Relaxed structures: R-3c LaAlO3(10-14) on Pnma LaFeO3(100)

1 cell of LaAlO3(10-14) on 1 of LaFeO3(100), with [1-210] along [001]; the film is strained by +3.5% and +3.4% in the plane and −1.4% along its normal. The learned potential PET-MAD placed the film on the substrate, for up to three pairs of terminations. DFT then relaxed up to 6 Å on each side of the interface, with the rest of the substrate held and the rest of the film rigid, and the same atoms of each slab alone.

The interface (14 Al, 14 Fe, 28 La and 84 O atoms), relaxed in r2SCAN+rVV10:
140
Lattice="5.5332 0 0 0 7.8196 0 0 0 50.4" pbc="T T F"
O 2.05 3.878 6.73
O 3.826 0.021 6.787
O 0.181 1.993 7.722
Fe 0.411 3.865 7.677
O 5.289 5.624 7.677
Fe 5.365 0.057 7.798
La 2.816 1.887 7.84
La 2.92 5.769 7.756
O 1.488 7.561 8.674
O 4.061 3.632 9.189
O 1.283 4.092 9.319
O 4.355 0.176 9.433
O 2.352 1.876 10.446
La 0.024 5.834 10.371
Fe 2.728 3.854 10.543
O 3.069 5.876 10.502
Fe 2.776 0.005 10.569
La 5.479 2.037 10.59
O 1.2 7.496 11.695
O 1.254 4.212 11.838
O 3.972 0.311 12.068
O 3.972 3.599 12.068
La 2.731 5.865 13.106
O 0.413 1.955 13.194
Fe 0 0 13.271
Fe 0 3.91 13.271
O 5.12 5.865 13.349
La 2.802 1.955 13.437
O 1.561 4.221 14.475
O 1.561 7.508 14.475
O 4.328 0.311 14.84
O 4.328 3.599 14.84
La 0.035 5.865 15.878
Fe 2.767 0 16.043
O 2.353 1.955 15.966
Fe 2.767 3.91 16.043
O 3.18 5.865 16.121
La 5.498 1.955 16.209
O 1.206 4.221 17.247
O 1.206 7.508 17.247
O 3.972 0.311 17.612
O 3.972 3.599 17.612
La 2.731 5.865 18.649
O 0.413 1.955 18.737
Fe 0 0 18.815
Fe 0 3.91 18.815
O 5.12 5.865 18.893
La 2.802 1.955 18.981
O 1.561 4.221 20.019
O 1.561 7.508 20.019
O 4.321 3.589 20.332
O 4.326 0.313 20.354
La 0.051 5.859 21.433
O 2.367 1.957 21.515
Fe 2.796 3.928 21.555
O 3.201 5.868 21.637
Fe 2.784 7.803 21.564
La 5.513 1.949 21.688
O 1.304 4.222 22.833
O 1.242 7.522 22.777
O 4.081 3.591 23.002
O 4.022 0.313 23.072
O 0.379 1.965 24.295
Fe 5.524 3.934 24.29
La 2.75 5.858 24.252
Fe 0.006 7.813 24.297
La 2.798 1.961 24.382
O 5.167 5.877 24.353
O 1.585 7.596 25.538
O 4.101 3.678 25.67
O 1.45 4.169 25.664
O 4.235 0.262 25.8
Al 2.781 0.006 26.987
La 0.003 1.984 26.993
O 2.487 1.973 26.994
Al 2.791 3.943 26.988
La 0.016 5.877 26.954
O 3.071 5.886 27.002
O 4.223 3.76 28.238
O 1.268 7.662 28.163
O 1.446 4.114 28.332
O 4.041 0.194 28.406
Al 0.012 0.022 29.596
O 0.234 1.981 29.591
La 2.776 1.988 29.605
Al 5.532 3.943 29.6
La 2.783 5.891 29.596
O 5.32 5.894 29.601
O 4.061 3.8 30.826
O 1.52 7.712 30.794
O 4.29 0.171 31.028
O 1.294 4.08 30.998
Al 2.779 0.037 32.227
La 0.02 1.992 32.227
O 2.596 1.991 32.225
Al 2.779 3.946 32.227
La 0.007 5.902 32.226
O 2.962 5.901 32.227
O 4.283 3.828 33.43
O 1.274 7.74 33.431
O 4.041 0.161 33.656
O 1.517 4.069 33.655
Al 0.013 0.044 34.858
O 0.195 1.999 34.858
La 2.773 2 34.857
Al 0.012 3.954 34.858
La 2.787 5.909 34.858
O 5.363 5.908 34.857
O 4.041 3.837 36.062
O 1.516 7.745 36.061
O 4.284 0.167 36.286
O 1.274 4.078 36.287
Al 2.779 0.052 37.489
La 0.02 2.007 37.489
O 2.596 2.006 37.488
Al 2.779 3.961 37.489
La 0.007 5.917 37.489
O 2.962 5.916 37.49
O 4.354 3.865 38.618
O 1.203 7.778 38.616
O 4 0.151 38.977
O 1.559 4.059 38.978
Al 0.015 0.057 40.12
O 0.142 2.017 40.146
La 2.762 2.013 40.113
Al 0.012 3.967 40.122
La 2.799 5.923 40.113
O 5.418 5.925 40.143
O 3.987 3.898 41.141
O 1.573 7.806 41.138
O 4.302 0.14 41.744
O 1.258 4.05 41.75
Al 2.557 0.053 42.647
Al 3.005 3.963 42.649
O 2.673 2.028 42.709
O 2.889 5.94 42.711
La 0.052 2.034 42.817
La 5.511 5.946 42.816
O 1.078 0.023 43.709
O 4.48 3.931 43.714

The strained slab of R-3c LaAlO3(10-14) alone (14 Al, 14 La and 42 O atoms), relaxed in r2SCAN+rVV10:
70
Lattice="5.5332 0 0 0 7.8196 0 0 0 30.72" pbc="T T F"
O 4.479 0.048 6.504
O 1.081 3.958 6.505
La 0.038 1.965 7.388
La 5.522 5.875 7.388
O 2.703 1.968 7.499
O 2.861 5.876 7.5
Al 3.007 0.028 7.564
Al 2.554 3.937 7.564
O 4.308 3.87 8.463
O 1.256 7.78 8.46
O 3.982 0.082 9.073
O 1.581 3.991 9.074
Al 0.012 0.027 10.09
O 0.131 1.978 10.059
La 2.766 1.976 10.101
Al 0.017 3.937 10.089
La 2.797 5.885 10.101
O 5.432 5.889 10.058
O 3.999 3.848 11.23
O 1.563 7.756 11.23
O 4.356 0.125 11.593
O 1.206 4.036 11.593
Al 2.78 0.035 12.728
La 0.022 1.99 12.728
O 2.598 1.988 12.726
Al 2.781 3.944 12.728
La 0.009 5.899 12.727
O 2.963 5.898 12.728
O 4.285 3.825 13.931
O 1.276 7.737 13.932
O 4.043 0.158 14.157
O 1.519 4.066 14.156
Al 0.014 0.041 15.359
O 0.197 1.996 15.36
La 2.775 1.997 15.358
Al 0.014 3.952 15.359
La 2.788 5.907 15.359
O 5.365 5.906 15.358
O 4.043 3.835 16.563
O 1.518 7.743 16.562
O 4.285 0.164 16.788
O 1.276 4.075 16.788
Al 2.78 0.049 17.99
La 0.022 2.004 17.99
O 2.598 2.003 17.989
Al 2.781 3.959 17.99
La 0.009 5.914 17.989
O 2.963 5.913 17.991
O 4.356 3.863 19.119
O 1.205 7.776 19.117
O 4.002 0.148 19.478
O 1.56 4.056 19.479
Al 0.016 0.054 20.621
O 0.144 2.015 20.647
La 2.764 2.01 20.614
Al 0.014 3.964 20.623
La 2.8 5.921 20.614
O 5.42 5.923 20.644
O 3.988 3.896 21.642
O 1.574 7.803 21.639
O 4.304 0.137 22.245
O 1.26 4.047 22.251
Al 2.558 0.051 23.148
O 2.674 2.025 23.21
Al 3.006 3.961 23.15
O 2.891 5.937 23.212
La 0.054 2.032 23.318
La 5.512 5.943 23.317
O 1.08 0.02 24.21
O 4.482 3.928 24.215

The interface (14 Al, 14 Fe, 28 La and 84 O atoms), relaxed in r2SCAN+rVV10:
140
Lattice="5.5332 0 0 0 7.8196 0 0 0 50.4" pbc="T T F"
O 2.05 3.878 6.711
O 3.826 0.021 6.769
O 0.181 1.993 7.704
Fe 0.411 3.865 7.659
O 5.289 5.624 7.659
La 2.92 5.769 7.738
Fe 5.365 0.057 7.78
La 2.816 1.887 7.822
O 1.488 7.561 8.655
O 4.061 3.632 9.171
O 1.283 4.092 9.301
O 4.355 0.176 9.415
O 2.352 1.876 10.428
La 0.024 5.834 10.353
Fe 2.728 3.854 10.525
O 3.069 5.876 10.484
Fe 2.776 0.005 10.55
La 5.479 2.037 10.572
O 1.2 7.496 11.677
O 1.254 4.212 11.82
O 3.972 0.311 12.05
O 3.972 3.599 12.05
La 2.731 5.865 13.087
O 0.413 1.955 13.175
Fe 0 0 13.253
Fe 0 3.91 13.253
O 5.12 5.865 13.331
La 2.802 1.955 13.419
O 1.561 4.221 14.457
O 1.561 7.508 14.457
O 4.328 0.311 14.822
O 4.328 3.599 14.822
O 2.353 1.955 15.947
La 0.035 5.865 15.859
Fe 2.767 0 16.025
Fe 2.767 3.91 16.025
O 3.18 5.865 16.103
La 5.498 1.955 16.191
O 1.206 4.221 17.229
O 1.206 7.508 17.229
O 3.972 0.311 17.593
O 3.972 3.599 17.593
La 2.731 5.865 18.631
O 0.413 1.955 18.719
Fe 0 0 18.797
Fe 0 3.91 18.797
O 5.12 5.865 18.875
La 2.802 1.955 18.963
O 1.561 4.221 20
O 1.561 7.508 20
O 4.32 0.32 20.314
O 4.326 3.597 20.336
La 0.05 5.87 21.415
O 2.365 1.953 21.495
Fe 2.783 3.927 21.545
Fe 2.794 7.802 21.537
O 3.2 5.862 21.62
La 5.512 1.961 21.67
O 1.242 4.207 22.76
O 1.301 7.509 22.814
O 4.079 0.321 22.985
O 4.021 3.595 23.052
La 2.747 5.871 24.234
O 0.376 1.945 24.28
Fe 0.003 3.917 24.279
O 5.163 5.853 24.332
Fe 5.521 7.796 24.272
La 2.795 1.949 24.364
O 1.578 4.137 25.522
O 1.448 7.558 25.644
O 4.098 0.231 25.653
O 4.228 3.649 25.779
La 0.011 5.854 26.936
O 2.48 1.937 26.974
La 5.53 1.928 26.975
Al 2.775 3.905 26.969
O 3.068 5.844 26.986
Al 2.786 7.787 26.97
O 1.265 4.068 28.148
O 4.215 0.153 28.222
O 1.437 7.615 28.312
O 4.038 3.713 28.385
O 0.23 1.929 29.574
La 2.77 1.923 29.587
Al 0.006 3.888 29.578
La 2.776 5.84 29.578
O 5.312 5.836 29.582
Al 5.525 7.787 29.582
O 4.056 0.11 30.81
O 1.51 4.019 30.779
O 4.281 3.739 31.007
O 1.289 7.648 30.977
La 0.013 1.918 32.209
O 2.589 1.919 32.208
Al 2.772 3.873 32.209
La 0 5.828 32.208
O 2.954 5.829 32.209
Al 2.772 7.784 32.209
O 4.276 0.083 33.412
O 1.267 3.99 33.413
O 4.034 3.75 33.639
O 1.51 7.661 33.638
O 0.188 1.912 34.841
La 2.766 1.911 34.839
Al 0.006 3.867 34.84
La 2.779 5.821 34.84
O 5.356 5.822 34.839
Al 0.005 7.776 34.84
O 4.034 0.073 36.044
O 1.51 3.985 36.043
O 4.277 3.744 36.269
O 1.267 7.652 36.27
La 0.013 1.904 37.471
O 2.589 1.905 37.47
Al 2.772 3.859 37.471
La 0 5.813 37.471
O 2.954 5.814 37.472
Al 2.772 7.769 37.471
O 4.205 3.731 38.731
O 1.34 7.644 38.733
O 4.125 0.076 38.832
O 1.421 3.984 38.834
O 0.177 1.916 40.127
La 2.776 1.888 40.105
Al 5.508 3.862 40.107
La 2.768 5.798 40.104
O 5.371 5.824 40.125
Al 0.036 7.771 40.107
O 4.014 3.765 41.194
O 1.53 7.673 41.194
O 4.257 0.069 41.675
O 1.29 3.979 41.683
O 2.64 1.929 42.732
Al 3.012 3.853 42.669
O 2.909 5.845 42.732
Al 2.533 7.764 42.668
La 0.049 1.931 42.799
La 5.495 5.843 42.8
O 4.494 3.819 43.732
O 1.042 7.732 43.729

The strained slab of R-3c LaAlO3(10-14) alone (14 Al, 14 La and 42 O atoms), relaxed in r2SCAN+rVV10:
70
Lattice="5.5332 0 0 0 7.8196 0 0 0 32" pbc="T T F"
O 1.049 3.907 7.107
O 4.495 7.817 7.106
La 0.04 1.891 8.026
La 5.504 5.801 8.026
O 2.652 1.898 8.103
O 2.895 5.806 8.103
Al 2.529 3.879 8.165
Al 3.015 7.789 8.166
O 4.261 3.764 9.15
O 1.285 7.675 9.146
O 4.01 0.061 9.639
O 1.535 3.971 9.639
O 0.179 1.914 10.702
La 2.774 1.929 10.733
Al 0.04 3.876 10.727
La 2.771 5.838 10.733
O 5.368 5.824 10.701
Al 5.504 7.786 10.728
O 4.126 3.752 11.996
O 1.421 7.661 11.995
O 4.201 0.106 12.099
O 1.345 4.016 12.099
La 0.013 1.922 13.368
O 2.59 1.923 13.367
Al 2.772 3.877 13.369
La 0 5.832 13.368
O 2.955 5.833 13.369
Al 2.773 7.787 13.369
O 4.277 0.086 14.572
O 1.268 3.994 14.573
O 4.034 3.753 14.798
O 1.51 7.665 14.797
O 0.188 1.915 16
La 2.767 1.914 15.999
Al 0.006 3.87 16
La 2.78 5.824 15.999
O 5.356 5.825 15.998
Al 0.005 7.779 16
O 4.034 0.077 17.204
O 1.51 3.989 17.203
O 4.277 3.748 17.428
O 1.268 7.656 17.429
La 0.013 1.907 18.631
O 2.59 1.908 18.629
Al 2.772 3.862 18.631
La 0 5.817 18.63
O 2.955 5.818 18.631
Al 2.773 7.773 18.631
O 4.205 3.734 19.891
O 1.34 7.647 19.892
O 4.126 0.079 19.991
O 1.421 3.988 19.993
O 0.177 1.92 21.287
La 2.776 1.892 21.264
Al 5.508 3.865 21.266
La 2.768 5.802 21.264
O 5.372 5.828 21.284
Al 0.036 7.774 21.267
O 4.014 3.769 22.353
O 1.531 7.676 22.354
O 4.257 0.073 22.835
O 1.29 3.983 22.843
Al 3.012 3.857 23.829
Al 2.533 7.767 23.828
O 2.64 1.932 23.892
O 2.91 5.849 23.892
La 0.05 1.935 23.958
La 5.495 5.847 23.959
O 4.495 3.823 24.892
O 1.043 7.735 24.888

The strained slab of R-3c LaAlO3(10-14) alone (14 Al, 14 La and 42 O atoms), relaxed in r2SCAN+rVV10:
70
Lattice="5.5332 0 0 0 7.8196 0 0 0 32" pbc="T T F"
O 4.412 0.015 7.079
O 4.395 3.834 7.152
La 5.352 5.841 7.983
O 2.565 1.918 8.094
La 5.445 1.921 8.06
Al 2.954 0.015 8.192
Al 2.923 3.835 8.227
O 2.886 5.846 8.187
O 1.245 3.985 9.125
O 1.325 7.688 9.229
O 4.081 0.137 9.579
O 3.981 3.735 9.692
O 0.219 1.93 10.726
Al 0.011 3.879 10.726
O 5.379 5.83 10.692
La 2.73 5.86 10.706
Al 5.52 7.791 10.724
La 2.738 1.902 10.782
O 1.547 4.009 11.886
O 1.376 7.656 12.041
O 4.147 0.097 12.056
O 4.343 3.76 12.226
La 0.016 1.919 13.368
O 2.592 1.92 13.367
Al 2.775 3.874 13.369
La 0.003 5.828 13.368
O 2.958 5.829 13.369
Al 2.775 7.784 13.369
O 4.279 0.083 14.572
O 1.27 3.991 14.573
O 4.037 3.75 14.798
O 1.513 7.661 14.797
O 0.191 1.912 16
La 2.769 1.911 15.999
Al 0.009 3.867 16
La 2.783 5.821 15.999
O 5.359 5.822 15.998
Al 0.008 7.776 16
O 4.037 0.073 17.204
O 1.512 3.985 17.203
O 4.28 3.744 17.428
O 1.27 7.652 17.429
La 0.016 1.904 18.631
O 2.592 1.905 18.629
Al 2.775 3.859 18.631
La 0.003 5.813 18.63
O 2.958 5.814 18.631
Al 2.775 7.769 18.631
O 4.349 0.061 19.761
O 4.148 3.736 19.936
O 1.376 3.983 19.946
O 1.551 7.642 20.11
La 2.729 1.929 21.217
O 0.214 1.895 21.258
Al 5.525 3.853 21.269
La 2.727 5.772 21.284
O 5.391 5.814 21.292
Al 0.01 7.766 21.266
O 3.983 0.09 22.302
O 4.088 3.696 22.415
O 1.334 3.951 22.742
O 1.239 7.668 22.876
Al 2.946 3.808 23.8
O 2.893 5.795 23.791
Al 2.911 7.809 23.762
O 2.576 1.912 23.894
La 5.418 1.894 23.927
La 5.327 5.803 23.999
O 4.409 3.811 24.923
O 4.382 7.807 24.851
